Relaxed structures from a DFT study of Al(NMe2)3 adsorbed on amorphous Al2O3 with 7.2 OH per nm²

They can include metastable forms and reference structures, such as a clean host or a free molecule. Learned potentials proposed many of the starting structures, and made any amorphous part.

A slab (Al37C6H32N3O61), relaxed in r2SCAN+rVV10 with the first 52 atoms held:
139
Lattice="10.3634 0 0 -0.0736 10.699 0 0 0 36" pbc="T T F"
H 0.559 4.656 5
H 9.607 0.713 5.199
H 5.632 10.403 5.731
O 0.467 5.129 5.829
O 9.748 10.666 5.761
H 9.216 6.821 6.071
O 5.081 10.394 6.52
H 5.85 3.325 6.611
H 1.074 0.032 6.696
O 8.667 6.339 6.703
O 9.895 2.857 6.856
O 7.309 9.059 6.923
O 7.394 1.112 7.008
O 5.21 2.731 7.013
O 2.407 3.369 7.13
Al 9.449 4.684 7.081
Al 1.776 5.05 7.104
O 2.843 6.349 7.106
Al 8.641 10.293 7.097
O 1.708 0.529 7.281
Al 1.059 2.227 7.485
Al 5.694 1.061 7.626
O 7.882 4.029 7.639
O 9.609 8.793 7.656
Al 8.473 2.212 7.85
Al 5.698 9.097 7.78
Al 8.071 7.673 7.858
O 3.776 9.044 8.201
Al 3.864 3.176 8.336
O 0.419 4.942 8.326
O 9.387 0.712 8.424
Al 3.141 7.388 8.432
O 4.031 1.361 8.509
O 6.329 7.542 8.528
Al 2.936 10.63 8.5
O 5.972 10.427 8.972
Al 6.879 4.149 9.114
O 0.801 2.328 9.245
O 5.134 4.168 9.174
Al 10.305 8.272 9.16
O 1.593 7.613 9.329
O 9.011 7.104 9.36
O 7.605 2.534 9.503
O 2.728 4.054 9.619
Al 0.226 0.58 9.739
O 4.096 6.629 9.674
Al 0.954 4.024 9.782
O 1.936 10.629 9.955
O 7.274 5.504 10.122
Al 5.875 6.843 10.183
O 9.971 9.604 10.252
Al 4.009 4.947 10.604
Al 5.902 10.12 10.641
Al 8.887 5.948 10.726
O 10.044 4.55 10.955
Al 8.03 1.825 11.084
Al 1.984 7.261 11.079
O 9.751 1.325 11.213
O 6.379 8.44 11.191
O 4.39 10.526 11.487
O 6.889 0.573 11.567
O 2.479 5.644 11.561
O 5.236 5.968 11.62
O 0.258 7.414 11.648
Al 2.554 10.387 11.684
O 4.524 3.55 11.752
Al 10.098 9.114 11.896
O 2.743 8.524 12.055
O 7.675 3.128 12.199
O 2.315 1.423 12.328
O 0.884 10.219 12.529
O 8.602 5.947 12.55
Al 0.414 1.204 12.706
Al 3.501 2.589 12.832
Al 6.029 3.344 12.756
Al 9.609 4.374 12.819
Al 7.062 8.462 12.871
Al 5.327 0.23 13.023
O 8.813 8.633 12.974
O 0.274 2.917 13.335
Al 2.271 5.335 13.297
Al 5.144 6.124 13.324
O 5.089 1.91 13.503
O 0.556 5.502 13.524
Al 9.945 7.014 13.453
H 1.195 3.253 13.667
O 6.585 9.967 13.741
O 2.638 3.732 13.803
O 9.439 0.893 13.938
O 6.014 4.684 13.917
O 3.494 6.555 13.871
O 6.491 7.133 13.85
Al 2.858 8.321 13.925
O 3.853 10.002 13.898
O 0.987 8.053 14.151
O 8.656 4.133 14.393
Al 7.581 5.613 14.379
Al 8.014 10.659 14.577
Al 9.164 2.483 14.838
H 0.724 8.655 14.856
H 3.849 10.113 14.864
O 8.992 6.799 14.994
O 7.553 1.546 15.267
H 8.573 8.605 15.346
H 6.681 1.881 15.474
O 3.054 8.582 15.69
O 8.462 9.477 15.764
H 1.325 5.843 15.947
H 5.171 6.19 16.196
O 10.078 2.502 16.291
H 2.909 7.82 16.252
N 7.198 5.6 16.443
H 6.298 7.531 16.396
H 6.012 3.85 16.457
H 10.163 3.408 16.625
Al 8.966 6.259 16.653
C 6.076 6.514 16.725
H 1.762 4.361 16.799
H 7.722 3.601 16.907
C 1.287 5.344 16.918
C 6.87 4.277 16.991
H 0.522 8.383 17.055
H 8.532 8.638 17.241
N 10.271 5.228 17.366
H 1.903 5.925 17.627
H 5.83 6.52 17.793
N 8.966 7.88 17.809
C 0.004 8.322 18.012
H 6.598 4.351 18.051
H 0.022 9.311 18.474
H 0.521 7.604 18.647
H 0.287 3.67 18.743
C 10.19 4.666 18.7
H 9.148 4.548 19.011
H 7.224 7.546 18.95
C 8.278 7.76 19.108
H 0.338 5.29 19.456
H 8.726 6.952 19.687
H 8.371 8.689 19.674

A slab (Al37C6H32N3O61), relaxed in r2SCAN+rVV10 with the first 52 atoms held:
139
Lattice="10.3634 0 0 -0.0736 10.699 0 0 0 36" pbc="T T F"
H 0.559 4.656 5
H 9.607 0.713 5.199
H 5.632 10.403 5.731
O 0.467 5.129 5.829
O 9.748 10.666 5.761
H 9.216 6.821 6.071
O 5.081 10.394 6.52
H 5.85 3.325 6.611
H 1.074 0.032 6.696
O 8.667 6.339 6.703
O 9.895 2.857 6.856
O 7.309 9.059 6.923
O 7.394 1.112 7.008
O 5.21 2.731 7.013
O 2.407 3.369 7.13
Al 9.449 4.684 7.081
Al 1.776 5.05 7.104
O 2.843 6.349 7.106
Al 8.641 10.293 7.097
O 1.708 0.529 7.281
Al 1.059 2.227 7.485
Al 5.694 1.061 7.626
O 7.882 4.029 7.639
O 9.609 8.793 7.656
Al 8.473 2.212 7.85
Al 5.698 9.097 7.78
Al 8.071 7.673 7.858
O 3.776 9.044 8.201
Al 3.864 3.176 8.336
O 0.419 4.942 8.326
O 9.387 0.712 8.424
Al 3.141 7.388 8.432
O 4.031 1.361 8.509
O 6.329 7.542 8.528
Al 2.936 10.63 8.5
O 5.972 10.427 8.972
Al 6.879 4.149 9.114
O 0.801 2.328 9.245
O 5.134 4.168 9.174
Al 10.305 8.272 9.16
O 1.593 7.613 9.329
O 9.011 7.104 9.36
O 7.605 2.534 9.503
O 2.728 4.054 9.619
Al 0.226 0.58 9.739
O 4.096 6.629 9.674
Al 0.954 4.024 9.782
O 1.936 10.629 9.955
O 7.274 5.504 10.122
Al 5.875 6.843 10.183
O 9.971 9.604 10.252
Al 4.009 4.947 10.604
Al 5.885 10.124 10.648
Al 8.881 5.942 10.717
O 10.041 4.556 10.95
Al 7.998 1.838 11.105
Al 2.015 7.287 11.075
O 9.721 1.329 11.202
O 6.351 8.43 11.204
O 4.381 10.538 11.502
O 6.874 0.565 11.594
O 2.486 5.659 11.554
O 5.268 5.921 11.629
O 4.519 3.542 11.732
O 0.314 7.46 11.665
Al 2.542 10.399 11.681
Al 10.093 9.15 11.892
O 2.771 8.544 12.054
O 7.59 3.148 12.216
O 2.268 1.44 12.282
O 8.646 5.986 12.534
O 0.885 10.233 12.527
Al 0.37 1.214 12.707
Al 3.463 2.578 12.764
Al 5.959 3.292 12.807
Al 9.601 4.411 12.829
Al 7.081 8.447 12.871
O 8.817 8.623 12.927
Al 5.337 0.208 13.049
O 0.24 2.947 13.294
Al 2.264 5.356 13.287
Al 5.124 6.115 13.315
Al 10.016 7.062 13.4
O 5.012 1.883 13.481
O 0.554 5.507 13.546
H 1.147 3.27 13.618
O 2.649 3.74 13.758
O 3.505 6.567 13.842
O 6.531 7.042 13.818
O 6.584 9.915 13.775
O 9.414 0.909 13.909
Al 2.883 8.336 13.923
O 3.855 10.004 13.925
O 5.656 4.568 14.135
O 1.056 8.059 14.161
O 8.578 4.201 14.381
Al 7.748 5.79 14.527
Al 8.041 0.031 14.629
Al 8.976 2.477 14.859
H 3.906 10.044 14.896
O 9.064 6.946 14.972
H 0.941 8.167 15.113
O 7.469 1.583 15.228
H 8.825 7.85 15.309
H 3.742 2.253 15.631
H 2.313 4.556 15.682
O 3.133 8.493 15.701
O 8.502 9.489 15.761
H 6.304 2.148 15.89
Al 5.408 4.505 15.964
H 5.583 7.342 16.194
H 3.321 7.678 16.17
O 9.954 2.552 16.292
H 0.286 3.208 16.349
N 6.907 5.658 16.324
H 9.132 9.803 16.414
C 4.282 2.019 16.547
H 4.407 0.935 16.628
N 5.611 2.675 16.559
C 2.532 5.029 16.635
H 7.253 7.754 16.584
H 2.024 6.007 16.671
C 6.464 7.02 16.747
N 3.958 5.13 16.857
H 8.414 4.288 16.982
C 7.955 5.23 17.284
H 8.746 5.984 17.321
H 3.69 2.369 17.393
H 2.057 4.409 17.415
H 7.293 2.693 17.838
H 6.221 7.026 17.811
C 6.234 2.456 17.886
H 6.136 1.401 18.156
H 7.541 5.125 18.292
C 4.193 5.448 18.257
H 5.253 5.395 18.518
H 3.844 6.458 18.523
H 5.743 3.059 18.651
H 3.664 4.744 18.919

A slab (Al37C6H32N3O61), relaxed in r2SCAN+rVV10 with the first 52 atoms held:
139
Lattice="10.3634 0 0 -0.0736 10.699 0 0 0 36" pbc="T T F"
H 0.559 4.656 5
H 9.607 0.713 5.199
H 5.632 10.403 5.731
O 0.467 5.129 5.829
O 9.748 10.666 5.761
H 9.216 6.821 6.071
O 5.081 10.394 6.52
H 5.85 3.325 6.611
H 1.074 0.032 6.696
O 8.667 6.339 6.703
O 9.895 2.857 6.856
O 7.309 9.059 6.923
O 7.394 1.112 7.008
O 5.21 2.731 7.013
O 2.407 3.369 7.13
Al 9.449 4.684 7.081
Al 1.776 5.05 7.104
O 2.843 6.349 7.106
Al 8.641 10.293 7.097
O 1.708 0.529 7.281
Al 1.059 2.227 7.485
Al 5.694 1.061 7.626
O 7.882 4.029 7.639
O 9.609 8.793 7.656
Al 8.473 2.212 7.85
Al 5.698 9.097 7.78
Al 8.071 7.673 7.858
O 3.776 9.044 8.201
Al 3.864 3.176 8.336
O 0.419 4.942 8.326
O 9.387 0.712 8.424
Al 3.141 7.388 8.432
O 4.031 1.361 8.509
O 6.329 7.542 8.528
Al 2.936 10.63 8.5
O 5.972 10.427 8.972
Al 6.879 4.149 9.114
O 0.801 2.328 9.245
O 5.134 4.168 9.174
Al 10.305 8.272 9.16
O 1.593 7.613 9.329
O 9.011 7.104 9.36
O 7.605 2.534 9.503
O 2.728 4.054 9.619
Al 0.226 0.58 9.739
O 4.096 6.629 9.674
Al 0.954 4.024 9.782
O 1.936 10.629 9.955
O 7.274 5.504 10.122
Al 5.875 6.843 10.183
O 9.971 9.604 10.252
Al 4.009 4.947 10.604
Al 8.884 5.936 10.694
Al 5.945 10.139 10.666
O 10.07 4.565 10.971
Al 8.063 1.779 11.061
Al 1.967 7.261 11.072
O 9.814 1.383 11.208
O 6.326 8.41 11.179
O 7.244 0.322 11.452
O 4.444 10.572 11.545
O 2.461 5.644 11.572
O 5.229 5.946 11.61
O 0.263 7.457 11.706
Al 2.563 10.383 11.726
O 4.499 3.554 11.787
Al 10.052 9.161 11.895
O 2.732 8.511 12.026
O 7.566 3.007 12.202
O 2.281 1.442 12.321
O 8.625 5.952 12.501
O 0.864 10.224 12.546
Al 0.412 1.219 12.709
Al 3.459 2.596 12.828
Al 5.978 3.27 12.816
Al 9.724 4.417 12.823
Al 7.019 8.539 12.832
O 8.777 8.66 12.974
Al 5.03 0.11 13.259
Al 2.273 5.365 13.311
Al 5.125 6.132 13.301
O 0.298 2.936 13.375
O 4.983 1.865 13.548
Al 9.959 7.093 13.48
O 0.564 5.565 13.577
H 1.232 3.262 13.705
O 2.625 3.755 13.828
O 6.474 7.153 13.778
O 6.473 9.992 13.772
O 9.411 0.928 13.947
O 6.034 4.705 13.913
O 3.492 6.583 13.875
Al 2.818 8.375 13.891
O 3.555 9.999 13.933
Al 7.627 5.649 14.05
O 8.646 4.173 14.298
O 0.988 8.101 14.266
Al 7.963 10.673 14.546
Al 9.093 2.531 14.81
O 8.823 6.769 14.935
H 0.765 8.458 15.146
O 7.504 1.6 15.213
H 8.49 7.622 15.288
H 3.307 10.625 15.446
H 2.461 2.093 15.738
O 8.376 9.464 15.728
O 3.154 8.223 15.801
H 1.231 0.819 15.911
H 6.877 1.809 15.904
H 3.386 7.307 15.981
H 9.246 9.547 16.138
O 9.926 2.613 16.325
N 3.181 0.219 16.439
C 2.127 1.25 16.351
H 4.687 1.695 16.426
H 10.167 3.494 16.612
H 5.241 0.052 16.868
C 4.436 0.781 16.976
H 0.918 6.937 17.002
Al 2.616 9.186 17.217
H 1.871 1.622 17.341
N 0.785 9.024 17.357
H 9.681 7.495 17.476
H 5.383 8.442 17.49
C 0.39 7.641 17.653
H 0.235 0.273 17.93
H 4.32 1.013 18.034
H 9.307 9.722 18.143
C 0.017 9.93 18.219
C 5.045 8.443 18.53
N 3.628 8.724 18.623
H 0.592 7.356 18.698
H 5.289 7.456 18.954
H 5.657 9.18 19.075
H 0.276 9.826 19.284
C 3.165 8.663 19.99
H 2.092 8.855 20.048
H 3.347 7.673 20.437
H 3.669 9.4 20.637

A slab (Al37C6H32N3O61), relaxed in r2SCAN+rVV10 with the first 52 atoms held:
139
Lattice="10.3634 0 0 -0.0736 10.699 0 0 0 36" pbc="T T F"
H 0.559 4.656 5
H 9.607 0.713 5.199
H 5.632 10.403 5.731
O 0.467 5.129 5.829
O 9.748 10.666 5.761
H 9.216 6.821 6.071
O 5.081 10.394 6.52
H 5.85 3.325 6.611
H 1.074 0.032 6.696
O 8.667 6.339 6.703
O 9.895 2.857 6.856
O 7.309 9.059 6.923
O 7.394 1.112 7.008
O 5.21 2.731 7.013
O 2.407 3.369 7.13
Al 9.449 4.684 7.081
Al 1.776 5.05 7.104
O 2.843 6.349 7.106
Al 8.641 10.293 7.097
O 1.708 0.529 7.281
Al 1.059 2.227 7.485
Al 5.694 1.061 7.626
O 7.882 4.029 7.639
O 9.609 8.793 7.656
Al 8.473 2.212 7.85
Al 5.698 9.097 7.78
Al 8.071 7.673 7.858
O 3.776 9.044 8.201
Al 3.864 3.176 8.336
O 0.419 4.942 8.326
O 9.387 0.712 8.424
Al 3.141 7.388 8.432
O 4.031 1.361 8.509
O 6.329 7.542 8.528
Al 2.936 10.63 8.5
O 5.972 10.427 8.972
Al 6.879 4.149 9.114
O 0.801 2.328 9.245
O 5.134 4.168 9.174
Al 10.305 8.272 9.16
O 1.593 7.613 9.329
O 9.011 7.104 9.36
O 7.605 2.534 9.503
O 2.728 4.054 9.619
Al 0.226 0.58 9.739
O 4.096 6.629 9.674
Al 0.954 4.024 9.782
O 1.936 10.629 9.955
O 7.274 5.504 10.122
Al 5.875 6.843 10.183
O 9.971 9.604 10.252
Al 4.009 4.947 10.604
Al 5.883 10.103 10.646
Al 8.889 5.934 10.703
O 10.059 4.54 10.945
Al 8.006 1.798 11.081
Al 2 7.288 11.078
O 9.729 1.31 11.206
O 6.365 8.437 11.227
O 4.383 10.551 11.503
O 6.877 0.539 11.585
O 2.476 5.656 11.561
O 5.234 5.978 11.62
O 0.306 7.46 11.67
Al 2.55 10.397 11.684
O 4.499 3.59 11.785
Al 10.1 9.143 11.907
O 2.764 8.539 12.066
O 7.631 3.071 12.21
O 2.29 1.454 12.305
O 8.654 5.986 12.475
O 0.893 10.247 12.529
Al 0.384 1.234 12.704
Al 3.519 2.548 12.785
Al 6.021 3.355 12.791
Al 9.627 4.405 12.811
Al 7.078 8.456 12.92
Al 5.376 0.226 13.04
O 8.824 8.645 12.981
Al 2.249 5.409 13.289
Al 5.165 6.146 13.323
O 0.159 2.897 13.381
Al 9.923 7.028 13.421
O 5.067 1.91 13.487
O 0.55 5.504 13.56
H 1.608 3.353 13.789
O 2.567 3.713 13.786
O 6.632 9.979 13.808
O 5.991 4.7 13.92
O 3.504 6.544 13.88
O 6.475 7.146 13.927
Al 2.857 8.335 13.934
O 3.905 9.986 13.917
O 9.433 0.829 13.966
O 1.003 8.026 14.16
O 8.591 4.173 14.319
Al 9.135 2.515 14.631
Al 7.533 5.589 14.593
Al 8.04 10.627 14.704
H 3.946 10.038 14.888
O 8.918 6.794 14.954
H 0.866 8.248 15.089
O 7.634 1.583 15.364
H 8.67 7.646 15.366
O 3.038 8.582 15.698
O 8.437 9.417 15.884
H 5.811 3.611 16.141
H 7.278 1.814 16.236
O 9.773 2.955 16.286
H 5.077 5.206 16.263
H 0.599 5.649 16.282
H 3.049 7.821 16.278
H 0.319 3.251 16.394
N 7.191 5.188 16.535
C 5.853 4.555 16.679
H 8.868 9.659 16.704
H 6.433 7.16 16.868
Al 8.677 4.076 17.31
C 0.527 5.957 17.329
C 7.143 6.455 17.316
H 8.126 6.918 17.346
H 0.259 7.032 17.317
H 5.609 4.378 17.726
H 9.19 1.228 17.796
H 1.53 5.894 17.785
N 9.934 5.153 18.05
N 7.866 2.78 18.316
H 6.826 6.268 18.348
H 7.707 0.687 18.611
C 8.469 1.482 18.573
H 6.051 2.479 19.392
C 6.96 3.099 19.405
H 6.648 4.144 19.382
C 9.824 5.577 19.427
H 8.998 1.456 19.539
H 9.47 6.62 19.524
H 0.43 5.525 19.946
H 9.126 4.938 19.975
H 7.44 2.937 20.383
